Relaxed surfaces of Bi2Ti2O7 (Fd-3m)

Miller indices refer to the conventional cell with roughly a = 10.3 Å. A slab's termination, or an adsorbate's site, needn't be the most stable one. Unless it was free, the lattice is the bulk crystal's, which may come from another functional.

A (211) slab (20 Bi, 70 O and 20 Ti atoms), relaxed in r2SCAN with the first 48 atoms held:
110
Lattice="7.2986 0 0 0 17.8779 0 0 0 27.3416" pbc="T T F"
O 4.024 4.908 11.564
O 6.924 4.908 11.564
O 4.024 9.378 11.564
O 6.924 9.378 11.564
Ti 0 2.98 11.78
Ti 3.649 2.98 11.78
Bi 0 11.919 11.78
Bi 3.649 11.919 11.78
O 0.375 1.051 11.997
O 3.274 1.051 11.997
O 0.375 14.459 11.997
O 3.274 14.459 11.997
O 5.474 2.541 12.401
O 5.474 7.01 12.401
Ti 1.825 0 12.834
Bi 5.474 0 12.834
O 1.825 6.704 12.834
Bi 1.825 8.939 12.834
Ti 5.474 8.939 12.834
O 1.825 11.174 12.834
O 5.474 10.868 13.267
O 5.474 15.337 13.267
O 0.375 3.418 13.671
O 3.274 3.418 13.671
O 0.375 16.827 13.671
O 3.274 16.827 13.671
Bi 0 5.959 13.887
Bi 3.649 5.959 13.887
Ti 0 14.898 13.887
Ti 3.649 14.898 13.887
O 4.024 8.5 14.104
O 6.924 8.5 14.104
O 4.024 12.97 14.104
O 6.924 12.97 14.104
O 1.825 1.051 14.508
O 1.825 14.459 14.508
O 5.474 0.745 14.941
Ti 1.825 2.98 14.941
Bi 5.474 2.98 14.941
O 5.474 5.214 14.941
Bi 1.825 11.919 14.941
Ti 5.474 11.919 14.941
O 1.825 4.908 15.374
O 1.825 9.378 15.374
O 4.024 10.868 15.778
O 6.924 10.868 15.778
O 4.024 15.337 15.778
O 6.924 15.337 15.778
O 6.221 3.376 7.185
Bi 6.405 5.437 7.51
O 1.034 5.288 8.284
O 5.329 0.879 8.386
O 1.862 0.843 8.657
Ti 5.569 2.599 8.741
Bi 1.861 2.9 8.963
O 5.252 9.287 9.023
O 5.384 4.786 9.194
O 0.473 15.323 9.414
O 0.233 10.877 9.582
O 3.41 15.42 9.585
O 1.787 8.538 9.693
Ti 7.076 9.26 9.707
Bi 0.213 17.446 9.697
Bi 3.658 17.68 9.652
O 7.052 2.59 9.845
O 6.771 7.076 9.833
Ti 3.75 8.719 9.826
O 3.984 2.649 9.875
O 3.993 7.007 9.968
Bi 1.412 6.28 10.17
O 1.925 12.859 10.517
Ti 1.774 14.69 10.581
Ti 5.411 5.863 10.749
O 5.387 12.617 10.69
Bi 5.232 14.774 10.786
O 5.549 17.156 10.785
O 1.822 3.282 11.163
O 1.757 16.836 11.216
Ti 3.679 9.048 15.803
Bi 3.632 17.585 15.846
Bi 0.002 17.469 15.933
O 3.319 2.618 16.214
O 0.338 2.691 16.223
Ti 0.076 9.036 16.225
O 0.272 6.961 16.331
O 3.099 7.165 16.456
O 5.589 13.015 16.536
O 5.382 8.446 16.561
Ti 1.857 5.854 16.942
Bi 5.608 6.361 17.057
O 1.605 12.589 17.175
Bi 2.187 14.697 17.229
Ti 5.558 14.804 17.321
O 5.526 16.954 17.413
O 1.836 17.372 17.565
O 5.461 3.355 17.798
O 0.458 9.462 17.823
Ti 3.6 3.101 17.93
Ti 0.042 3.151 17.94
O 3.15 4.89 17.902
O 0.398 4.958 17.947
Bi 6.999 12.009 17.874
O 4 14.534 18.283
O 6.91 14.279 18.371
O 1.816 2.697 18.692
O 3.896 1.301 18.779
O 7.036 1.321 18.774
Ti 5.478 0.251 18.953
Bi 1.806 0.639 19.335
O 5.509 17.29 20.357
